Relaxed structures from a DFT study of a vacancy of Ge in SiGe (F-43m)

They can include metastable forms and reference structures, such as a clean host or a free molecule. Learned potentials proposed many of the starting structures, and made any amorphous part.

A periodic cell (Ge107Si108, charge -1, net moment 1 μB), relaxed in HSE06:
215
Lattice="-0.0001 0 -16.6403 16.6402 0 0.0001 0 -16.6402 0" pbc="T T T"
Ge 2.77 -13.862 -16.638
Ge 8.328 -13.939 -16.608
Ge 13.866 -13.921 -16.6
Ge 5.567 -11.112 -16.633
Ge 11.091 -11.124 -16.631
Ge 16.634 -11.097 -16.636
Si 9.719 -0.969 -15.67
Si 12.393 -15.472 -15.471
Si 1.388 -15.252 -15.252
Si 1.376 -9.692 -15.254
Si 6.95 -9.713 -15.252
Si 12.473 -9.717 -15.254
Si 4.179 -6.924 -15.258
Si 9.716 -6.918 -15.264
Si 15.231 -6.915 -15.26
Si 1.387 -4.165 -15.254
Si 6.958 -4.117 -15.27
Si 12.476 -4.092 -15.294
Si 4.15 -1.385 -15.255
Si 15.264 -1.39 -15.25
Si 6.866 -15.22 -15.221
Si 4.142 -12.462 -15.249
Si 9.713 -12.524 -15.244
Si 15.254 -12.496 -15.248
Ge 11.065 -2.537 -14.103
Ge 11.152 -13.962 -13.963
Ge 2.77 -16.638 -13.862
Ge 8.328 -16.607 -13.939
Ge 13.866 -16.6 -13.921
Ge 0.013 -13.858 -13.859
Ge 2.764 -11.071 -13.862
Ge 8.333 -11.109 -13.869
Ge 13.866 -11.103 -13.869
Ge 5.566 -8.313 -13.871
Ge 11.092 -8.316 -13.873
Ge 16.622 -8.304 -13.871
Ge 2.781 -5.547 -13.871
Ge 8.334 -5.513 -13.888
Ge 13.84 -5.508 -13.885
Ge 0.008 -2.773 -13.868
Ge 5.55 -2.765 -13.876
Ge 5.5 -13.84 -13.84
Si 9.73 -4.029 -12.611
Si 4.142 -15.248 -12.462
Si 9.713 -15.243 -12.524
Si 15.254 -15.248 -12.496
Si 1.391 -12.469 -12.47
Si 6.931 -12.476 -12.476
Si 12.474 -12.522 -12.522
Si 4.169 -9.695 -12.48
Si 9.712 -9.711 -12.484
Si 15.244 -9.703 -12.482
Si 1.384 -6.929 -12.485
Si 6.954 -6.914 -12.49
Si 12.475 -6.913 -12.495
Si 4.167 -4.156 -12.485
Si 15.247 -4.151 -12.489
Si 1.387 -1.386 -12.475
Si 6.958 -1.371 -12.523
Si 12.476 -1.346 -12.548
Ge 11.084 -5.476 -11.164
Ge 5.567 -16.632 -11.113
Ge 11.091 -16.631 -11.124
Ge 16.634 -16.635 -11.097
Ge 2.764 -13.861 -11.071
Ge 8.333 -13.868 -11.11
Ge 13.866 -13.869 -11.104
Ge 5.551 -11.087 -11.087
Ge 11.102 -11.114 -11.115
Ge 16.632 -11.088 -11.089
Ge 2.773 -8.315 -11.096
Ge 8.329 -8.314 -11.099
Ge 13.857 -8.31 -11.098
Ge 5.556 -5.542 -11.099
Ge 16.634 -5.54 -11.1
Ge 2.781 -2.769 -11.093
Ge 8.334 -2.753 -11.128
Ge 13.84 -2.756 -11.132
Si 1.376 -15.254 -9.692
Si 6.95 -15.252 -9.713
Si 12.473 -15.254 -9.718
Si 4.169 -12.479 -9.695
Si 9.712 -12.483 -9.711
Si 15.244 -12.482 -9.704
Si 1.388 -9.705 -9.706
Si 6.943 -9.702 -9.702
Si 12.477 -9.713 -9.714
Si 4.164 -6.929 -9.711
Si 9.717 -6.903 -9.737
Si 15.251 -6.931 -9.71
Si 1.384 -4.155 -9.712
Si 6.954 -4.151 -9.726
Si 12.475 -4.145 -9.727
Si 4.179 -1.382 -9.716
Si 9.716 -1.377 -9.722
Si 15.231 -1.381 -9.725
Ge 5.566 -13.87 -8.313
Ge 11.093 -13.873 -8.316
Ge 16.623 -13.87 -8.305
Ge 2.773 -11.095 -8.315
Ge 8.329 -11.098 -8.314
Ge 13.857 -11.098 -8.31
Ge 5.548 -8.32 -8.32
Ge 11.092 -8.32 -8.32
Ge 16.638 -8.32 -8.32
Ge 2.773 -5.545 -8.325
Ge 8.329 -5.541 -8.327
Ge 13.857 -5.542 -8.331
Ge 5.566 -2.77 -8.327
Ge 11.093 -2.767 -8.324
Ge 16.623 -2.77 -8.336
Ge 2.786 0 -8.32
Ge 8.332 0 -8.32
Ge 13.853 0 -8.32
Si 4.179 -15.258 -6.924
Si 9.716 -15.263 -6.918
Si 15.232 -15.259 -6.915
Si 1.384 -12.484 -6.929
Si 6.954 -12.489 -6.914
Si 12.475 -12.495 -6.914
Si 4.164 -9.71 -6.93
Si 9.717 -9.737 -6.904
Si 15.251 -9.709 -6.931
Si 1.388 -6.934 -6.935
Si 6.943 -6.938 -6.939
Si 12.477 -6.927 -6.927
Si 4.169 -4.161 -6.946
Si 9.712 -4.157 -6.93
Si 15.244 -4.158 -6.937
Si 1.376 -1.386 -6.948
Si 6.95 -1.388 -6.927
Si 12.474 -1.386 -6.923
Ge 5.551 -5.553 -5.553
Ge 16.632 -5.552 -5.552
Ge 2.764 -2.778 -5.569
Ge 2.781 -13.87 -5.548
Ge 8.334 -13.887 -5.513
Ge 13.84 -13.884 -5.508
Ge 11.084 -11.164 -5.477
Ge 5.556 -11.098 -5.542
Ge 16.634 -11.099 -5.541
Ge 2.773 -8.325 -5.545
Ge 8.329 -8.326 -5.542
Ge 13.857 -8.33 -5.543
Ge 11.102 -5.525 -5.526
Ge 8.333 -2.771 -5.531
Ge 13.866 -2.771 -5.537
Ge 5.567 -0.008 -5.528
Ge 11.091 -0.009 -5.516
Ge 16.634 -0.004 -5.543
Si 1.387 -15.254 -4.165
Si 4.167 -12.484 -4.156
Si 15.247 -12.489 -4.151
Si 1.384 -9.711 -4.156
Si 6.954 -9.726 -4.151
Si 4.169 -6.945 -4.161
Si 9.712 -6.929 -4.157
Si 15.244 -6.937 -4.158
Si 1.391 -4.17 -4.171
Si 6.931 -4.164 -4.165
Si 4.142 -1.392 -4.178
Si 6.958 -15.269 -4.118
Si 12.476 -15.293 -4.093
Si 12.475 -9.726 -4.146
Si 12.474 -4.118 -4.118
Si 9.713 -1.397 -4.117
Si 15.254 -1.392 -4.144
Si 9.73 -12.611 -4.029
Ge 0.008 -13.867 -2.773
Ge 5.55 -13.875 -2.765
Ge 2.781 -11.093 -2.77
Ge 8.335 -11.127 -2.753
Ge 13.84 -11.132 -2.756
Ge 5.566 -8.327 -2.77
Ge 11.093 -8.324 -2.768
Ge 16.623 -8.335 -2.77
Ge 2.764 -5.569 -2.779
Ge 8.334 -5.531 -2.772
Ge 13.866 -5.537 -2.771
Ge 0.013 -2.781 -2.782
Ge 5.5 -2.8 -2.8
Ge 2.77 -0.002 -2.779
Ge 11.152 -2.678 -2.678
Ge 8.328 -0.032 -2.701
Ge 13.866 -0.04 -2.72
Ge 11.065 -14.103 -2.538
Si 4.15 -15.255 -1.385
Si 15.264 -15.25 -1.39
Si 1.387 -12.475 -1.386
Si 6.958 -12.523 -1.371
Si 4.179 -9.716 -1.382
Si 9.716 -9.722 -1.377
Si 15.232 -9.725 -1.381
Si 1.376 -6.948 -1.387
Si 6.95 -6.927 -1.388
Si 12.474 -6.923 -1.386
Si 4.142 -4.178 -1.392
Si 9.713 -4.116 -1.397
Si 15.254 -4.144 -1.392
Si 1.388 -1.388 -1.389
Si 6.866 -1.419 -1.42
Si 12.476 -12.547 -1.347
Si 12.393 -1.168 -1.169
Si 9.719 -15.67 -0.97
Ge 2.786 -8.32 0
Ge 8.332 -8.32 0
Ge 13.853 -8.32 0
Ge 5.567 -5.527 -0.008
Ge 11.091 -5.516 -0.01
Ge 16.634 -5.543 -0.005
Ge 2.77 -2.778 -0.002
Ge 8.328 -2.701 -0.033
Ge 13.866 -2.719 -0.041
Ge 0.005 0 0
Ge 5.534 0 0

A periodic cell (Ge107Si108, charge -2, net moment 2 μB), relaxed in HSE06:
215
Lattice="-0.0001 0 -16.6403 16.6402 0 0.0001 0 -16.6402 0" pbc="T T T"
Ge 13.836 -13.939 -16.616
Ge 8.352 -2.701 -16.616
Si 12.357 -15.564 -15.565
Si 9.831 -1.076 -15.565
Si 1.386 -15.255 -15.256
Si 4.157 -12.474 -15.253
Si 9.712 -12.536 -15.265
Si 15.233 -12.511 -15.265
Si 1.375 -9.707 -15.257
Si 6.95 -9.718 -15.256
Si 12.473 -9.72 -15.259
Si 4.172 -6.933 -15.257
Si 9.715 -6.92 -15.259
Si 15.238 -6.922 -15.255
Si 1.39 -4.165 -15.253
Si 6.954 -4.128 -15.265
Si 12.476 -4.103 -15.265
Si 4.161 -1.385 -15.256
Si 6.925 -15.242 -15.243
Si 15.263 -1.398 -15.243
Ge 11.148 -14.012 -14.012
Ge 11.04 -2.628 -14.012
Ge 13.836 -16.615 -13.939
Ge 5.535 -13.863 -13.864
Ge 16.638 -13.868 -13.869
Ge 2.768 -11.087 -13.868
Ge 8.34 -11.119 -13.88
Ge 13.859 -11.115 -13.876
Ge 5.562 -8.323 -13.871
Ge 11.094 -8.32 -13.873
Ge 16.626 -8.317 -13.871
Ge 2.779 -5.552 -13.868
Ge 8.328 -5.525 -13.876
Ge 13.847 -5.521 -13.88
Ge 0.012 -2.776 -13.864
Ge 5.55 -2.772 -13.869
Ge 2.774 0 -13.866
Ge 8.351 -0.024 -13.939
Si 12.459 -12.552 -12.553
Si 9.729 -4.088 -12.553
Si 4.157 -15.252 -12.475
Si 9.712 -15.264 -12.537
Si 15.233 -15.265 -12.512
Si 1.384 -12.481 -12.481
Si 6.938 -12.484 -12.484
Si 4.165 -9.705 -12.483
Si 9.711 -9.717 -12.489
Si 15.24 -9.715 -12.487
Si 1.382 -6.935 -12.483
Si 6.947 -6.925 -12.487
Si 12.477 -6.922 -12.489
Si 4.163 -4.159 -12.481
Si 15.25 -4.156 -12.484
Si 1.39 -1.388 -12.475
Si 6.954 -1.375 -12.512
Si 12.476 -1.376 -12.537
Ge 16.626 -16.638 -11.106
Ge 2.768 -13.868 -11.088
Ge 8.34 -13.879 -11.119
Ge 13.859 -13.875 -11.115
Ge 5.553 -11.095 -11.096
Ge 11.103 -11.13 -11.13
Ge 16.633 -11.095 -11.095
Ge 2.774 -8.32 -11.096
Ge 8.329 -8.321 -11.099
Ge 13.859 -8.319 -11.099
Ge 5.554 -5.545 -11.095
Ge 11.085 -5.51 -11.13
Ge 16.635 -5.545 -11.096
Ge 2.779 -2.772 -11.088
Ge 8.328 -2.765 -11.115
Ge 13.847 -2.761 -11.119
Ge 5.562 -0.001 -11.106
Ge 11.094 0 -11.126
Si 1.375 -15.257 -9.707
Si 6.95 -15.255 -9.718
Si 12.473 -15.259 -9.721
Si 4.166 -12.483 -9.705
Si 9.711 -12.488 -9.718
Si 15.24 -12.487 -9.715
Si 1.385 -9.708 -9.709
Si 6.939 -9.706 -9.707
Si 12.474 -9.721 -9.721
Si 4.162 -6.931 -9.709
Si 9.714 -6.919 -9.721
Si 15.248 -6.933 -9.707
Si 1.382 -4.157 -9.705
Si 6.947 -4.153 -9.715
Si 12.477 -4.151 -9.718
Si 4.172 -1.383 -9.707
Si 9.715 -1.381 -9.721
Si 15.238 -1.385 -9.718
Ge 5.562 -13.871 -8.323
Ge 11.094 -13.873 -8.32
Ge 16.626 -13.871 -8.318
Ge 2.774 -11.096 -8.32
Ge 8.329 -11.098 -8.322
Ge 13.859 -11.098 -8.319
Ge 5.55 -8.32 -8.32
Ge 11.094 -8.32 -8.32
Ge 16.638 -8.32 -8.32
Ge 2.774 -5.544 -8.32
Ge 8.329 -5.541 -8.319
Ge 13.859 -5.541 -8.322
Ge 5.562 -2.769 -8.318
Ge 11.094 -2.767 -8.32
Ge 16.626 -2.769 -8.323
Ge 2.774 0 -8.32
Ge 8.332 0 -8.32
Ge 13.856 0 -8.32
Si 4.172 -15.257 -6.934
Si 9.715 -15.259 -6.92
Si 15.238 -15.255 -6.923
Si 1.382 -12.483 -6.936
Si 6.947 -12.487 -6.926
Si 12.477 -12.488 -6.923
Si 4.162 -9.708 -6.932
Si 9.714 -9.721 -6.919
Si 15.248 -9.706 -6.934
Si 1.385 -6.931 -6.932
Si 6.939 -6.933 -6.934
Si 12.474 -6.919 -6.919
Si 4.166 -4.157 -6.935
Si 9.711 -4.151 -6.923
Si 15.24 -4.153 -6.926
Si 1.375 -1.383 -6.934
Si 6.95 -1.385 -6.923
Si 12.473 -1.381 -6.92
Ge 2.779 -13.868 -5.553
Ge 2.768 -2.772 -5.553
Ge 5.562 -16.638 -5.534
Ge 8.328 -13.875 -5.526
Ge 13.847 -13.879 -5.521
Ge 5.554 -11.095 -5.546
Ge 11.085 -11.13 -5.511
Ge 16.635 -11.095 -5.545
Ge 2.774 -8.32 -5.545
Ge 8.329 -8.319 -5.542
Ge 13.859 -8.321 -5.542
Ge 5.553 -5.545 -5.545
Ge 11.103 -5.51 -5.511
Ge 16.633 -5.545 -5.546
Ge 8.34 -2.761 -5.521
Ge 13.86 -2.765 -5.526
Ge 11.094 0 -5.514
Ge 16.626 -0.001 -5.534
Si 1.391 -15.252 -4.166
Si 4.163 -12.481 -4.16
Si 15.25 -12.484 -4.156
Si 1.382 -9.705 -4.158
Si 6.947 -9.715 -4.154
Si 12.477 -9.717 -4.152
Si 4.166 -6.935 -4.158
Si 9.711 -6.922 -4.152
Si 15.24 -6.925 -4.154
Si 1.384 -4.159 -4.16
Si 6.938 -4.156 -4.156
Si 4.157 -1.388 -4.166
Si 6.954 -15.265 -4.129
Si 12.476 -15.264 -4.104
Si 9.729 -12.552 -4.088
Si 12.459 -4.088 -4.088
Si 9.712 -1.376 -4.104
Si 15.233 -1.375 -4.129
Ge 0.012 -13.863 -2.777
Ge 5.55 -13.868 -2.772
Ge 2.779 -11.087 -2.772
Ge 8.328 -11.115 -2.765
Ge 13.847 -11.119 -2.761
Ge 5.562 -8.317 -2.77
Ge 11.094 -8.32 -2.767
Ge 16.626 -8.323 -2.769
Ge 2.768 -5.552 -2.772
Ge 8.34 -5.521 -2.761
Ge 13.86 -5.525 -2.765
Ge 5.535 -2.776 -2.777
Ge 16.638 -2.772 -2.772
Ge 2.774 0 -2.775
Ge 8.352 -16.616 -2.701
Ge 13.836 -0.024 -2.701
Ge 11.04 -14.012 -2.629
Ge 11.148 -2.628 -2.629
Si 4.161 -15.255 -1.385
Si 15.263 -15.242 -1.398
Si 1.391 -12.474 -1.388
Si 6.954 -12.511 -1.376
Si 12.476 -12.536 -1.376
Si 4.172 -9.707 -1.384
Si 9.715 -9.72 -1.381
Si 15.238 -9.718 -1.385
Si 1.375 -6.933 -1.384
Si 6.95 -6.922 -1.385
Si 12.473 -6.92 -1.381
Si 4.157 -4.165 -1.388
Si 9.712 -4.103 -1.376
Si 15.233 -4.128 -1.376
Si 1.386 -1.385 -1.385
Si 6.925 -1.398 -1.398
Si 9.831 -15.564 -1.076
Si 12.357 -1.076 -1.076
Ge 2.774 -13.865 0
Ge 8.352 -13.939 -0.025
Ge 5.562 -11.106 -0.002
Ge 11.094 -11.126 0
Ge 16.626 -11.106 0.002
Ge 2.774 -8.32 0
Ge 8.332 -8.32 0
Ge 13.856 -8.32 0
Ge 5.562 -5.534 0.001
Ge 11.094 -5.514 0
Ge 16.626 -5.534 -0.002
Ge 2.774 -2.774 0
Ge 13.836 -2.701 -0.025
Ge 5.552 0 0
Ge 16.636 0 0

A periodic cell (Ge107Si108, charge -3, net moment 1 μB), relaxed in HSE06:
215
Lattice="-0.0001 0 -16.6403 16.6402 0 0.0001 0 -16.6402 0" pbc="T T T"
Si 12.389 -15.26 -15.344
Si 1.381 -15.245 -15.267
Si 6.979 -15.171 -15.322
Si 4.167 -12.475 -15.262
Si 9.625 -12.525 -15.322
Si 15.229 -12.485 -15.273
Si 1.378 -9.702 -15.264
Si 6.929 -9.714 -15.262
Si 12.456 -9.717 -15.278
Si 4.156 -6.924 -15.264
Si 9.698 -6.927 -15.267
Si 15.237 -6.921 -15.267
Si 1.375 -4.144 -15.267
Si 6.938 -4.136 -15.273
Si 12.46 -4.131 -15.274
Si 4.171 -1.363 -15.278
Si 15.224 -1.366 -15.274
Si 9.714 -1.295 -15.344
Ge 2.772 -16.632 -13.881
Ge 8.297 -16.609 -13.913
Ge 13.817 -16.607 -13.917
Ge 5.552 -13.878 -13.888
Ge 16.628 -13.857 -13.881
Ge 11.063 -13.843 -13.913
Ge 2.771 -11.09 -13.88
Ge 8.331 -11.099 -13.888
Ge 13.853 -11.089 -13.881
Ge 5.543 -8.317 -13.88
Ge 11.085 -8.319 -13.881
Ge 16.629 -8.31 -13.879
Ge 2.764 -5.535 -13.879
Ge 8.311 -5.535 -13.881
Ge 13.849 -5.526 -13.885
Ge 5.542 -2.759 -13.881
Ge 16.62 -2.755 -13.885
Ge 11.061 -2.723 -13.917
Si 4.156 -15.24 -12.491
Si 9.696 -15.243 -12.511
Si 15.226 -15.245 -12.508
Si 1.381 -12.475 -12.49
Si 6.927 -12.473 -12.501
Si 12.461 -12.485 -12.504
Si 4.156 -9.703 -12.488
Si 9.693 -9.703 -12.491
Si 15.241 -9.701 -12.493
Si 1.378 -6.925 -12.491
Si 6.929 -6.927 -12.49
Si 12.467 -6.921 -12.497
Si 4.155 -4.147 -12.493
Si 9.698 -4.133 -12.508
Si 15.24 -4.146 -12.494
Si 1.375 -1.373 -12.497
Si 6.938 -1.367 -12.504
Si 12.46 -1.366 -12.509
Ge 5.544 -16.631 -11.106
Ge 11.077 -16.624 -11.11
Ge 16.622 -16.627 -11.112
Ge 2.769 -13.862 -11.098
Ge 8.314 -13.861 -11.109
Ge 13.853 -13.857 -11.105
Ge 5.546 -11.093 -11.101
Ge 11.084 -11.091 -11.106
Ge 16.631 -11.087 -11.103
Ge 2.767 -8.314 -11.102
Ge 8.316 -8.315 -11.098
Ge 13.855 -8.31 -11.105
Ge 5.54 -5.538 -11.103
Ge 11.081 -5.529 -11.112
Ge 16.629 -5.535 -11.105
Ge 2.764 -2.761 -11.106
Ge 8.311 -2.759 -11.105
Ge 13.849 -2.755 -11.114
Si 1.378 -15.246 -9.716
Si 6.932 -15.247 -9.712
Si 12.467 -15.245 -9.713
Si 4.161 -12.479 -9.707
Si 9.7 -12.479 -9.712
Si 15.245 -12.475 -9.713
Si 1.381 -9.702 -9.712
Si 6.932 -9.707 -9.707
Si 12.47 -9.702 -9.716
Si 4.156 -6.928 -9.712
Si 9.7 -6.924 -9.716
Si 15.243 -6.925 -9.716
Si 6.928 -4.151 -9.713
Si 1.378 -4.15 -9.716
Si 12.467 -4.144 -9.719
Si 4.155 -1.377 -9.716
Si 9.698 -1.373 -9.713
Si 15.237 -1.373 -9.719
Ge 2.772 -16.628 -8.322
Ge 8.318 -16.628 -8.314
Ge 13.853 -16.632 -8.321
Ge 5.551 -13.863 -8.312
Ge 11.082 -13.864 -8.314
Ge 16.636 -13.862 -8.325
Ge 2.771 -11.09 -8.323
Ge 8.316 -11.097 -8.312
Ge 13.854 -11.09 -8.323
Ge 5.544 -8.318 -8.323
Ge 11.082 -8.318 -8.322
Ge 16.632 -8.314 -8.326
Ge 2.767 -5.538 -8.327
Ge 8.316 -5.542 -8.325
Ge 13.855 -5.535 -8.33
Ge 5.543 -2.76 -8.323
Ge 11.085 -2.76 -8.321
Ge 16.628 -2.761 -8.33
Si 4.173 -15.257 -6.921
Si 9.703 -15.25 -6.91
Si 15.243 -15.24 -6.937
Si 1.387 -12.479 -6.933
Si 6.951 -12.498 -6.908
Si 12.472 -12.475 -6.927
Si 4.163 -9.709 -6.931
Si 9.711 -9.72 -6.921
Si 15.246 -9.703 -6.937
Si 1.381 -6.928 -6.938
Si 6.932 -6.933 -6.933
Si 12.47 -6.924 -6.938
Si 4.156 -4.153 -6.937
Si 9.693 -4.149 -6.937
Si 15.241 -4.147 -6.939
Si 1.378 -1.377 -6.938
Si 6.929 -1.379 -6.927
Si 12.456 -1.363 -6.923
Ge 2.771 -8.318 -5.55
Ge 13.854 -8.317 -5.55
Ge 16.631 -5.538 -5.553
Ge 2.771 -2.76 -5.55
Ge 13.853 -2.759 -5.551
Ge 5.583 -16.614 -5.511
Ge 11.084 -16.63 -5.506
Ge 16.627 -16.631 -5.549
Ge 2.782 -13.863 -5.543
Ge 8.33 -13.876 -5.49
Ge 13.846 -13.878 -5.541
Ge 5.552 -11.099 -5.542
Ge 11.068 -11.129 -5.511
Ge 16.633 -11.093 -5.547
Ge 8.316 -8.328 -5.543
Ge 5.546 -5.54 -5.547
Ge 11.084 -5.534 -5.549
Ge 8.331 -2.752 -5.541
Si 1.382 -15.247 -4.161
Si 15.233 -12.473 -4.167
Si 1.387 -9.707 -4.162
Si 12.472 -9.714 -4.165
Si 4.161 -6.933 -4.162
Si 9.7 -6.929 -4.161
Si 15.244 -6.927 -4.165
Si 1.381 -4.151 -4.165
Si 6.927 -4.14 -4.167
Si 12.461 -4.136 -4.155
Si 4.167 -1.378 -4.165
Si 15.229 -1.367 -4.155
Si 7.029 -15.325 -4.065
Si 12.411 -15.17 -4.115
Si 9.778 -12.576 -4.065
Si 4.186 -12.498 -4.143
Si 6.951 -9.733 -4.143
Si 9.624 -1.318 -4.115
Ge 2.78 -16.628 -2.776
Ge 13.82 -16.609 -2.797
Ge 5.605 -13.877 -2.764
Ge 16.625 -13.861 -2.779
Ge 8.33 -11.151 -2.764
Ge 2.782 -11.098 -2.778
Ge 13.846 -11.099 -2.762
Ge 5.551 -8.328 -2.778
Ge 11.082 -8.326 -2.776
Ge 16.636 -8.315 -2.778
Ge 2.769 -5.542 -2.778
Ge 8.314 -5.531 -2.779
Ge 13.853 -5.535 -2.783
Ge 5.552 -2.752 -2.762
Ge 16.628 -2.759 -2.783
Ge 11.062 -2.727 -2.797
Ge 8.576 -16.449 -2.519
Ge 10.902 -14.122 -2.519
Si 12.411 -12.526 -1.47
Si 6.979 -1.318 -1.47
Si 4.184 -15.25 -1.391
Si 15.222 -15.243 -1.397
Si 1.382 -12.479 -1.393
Si 4.174 -9.72 -1.383
Si 9.703 -9.73 -1.391
Si 15.243 -9.703 -1.401
Si 1.378 -6.924 -1.394
Si 6.932 -6.929 -1.393
Si 12.467 -6.927 -1.396
Si 4.156 -4.149 -1.401
Si 9.696 -4.128 -1.397
Si 15.226 -4.132 -1.395
Si 1.381 -1.373 -1.396
Si 12.388 -1.294 -1.38
Si 7.031 -12.577 -1.316
Ge 8.577 -14.124 -0.189
Si 10.961 -16.507 -0.131
Ge 5.588 -16.63 -0.01
Ge 16.624 -16.624 -0.016
Ge 2.78 -13.865 -0.012
Ge 13.82 -13.843 -0.031
Ge 5.584 -11.13 -0.026
Ge 11.084 -11.135 -0.01
Ge 16.628 -11.091 -0.009
Ge 2.772 -8.319 -0.012
Ge 8.318 -8.326 -0.012
Ge 13.854 -8.319 -0.009
Ge 5.545 -5.534 -0.009
Ge 11.077 -5.53 -0.016
Ge 16.622 -5.528 -0.013
Ge 2.772 -2.76 -0.009
Ge 8.297 -2.727 -0.031
Ge 13.816 -2.722 -0.033
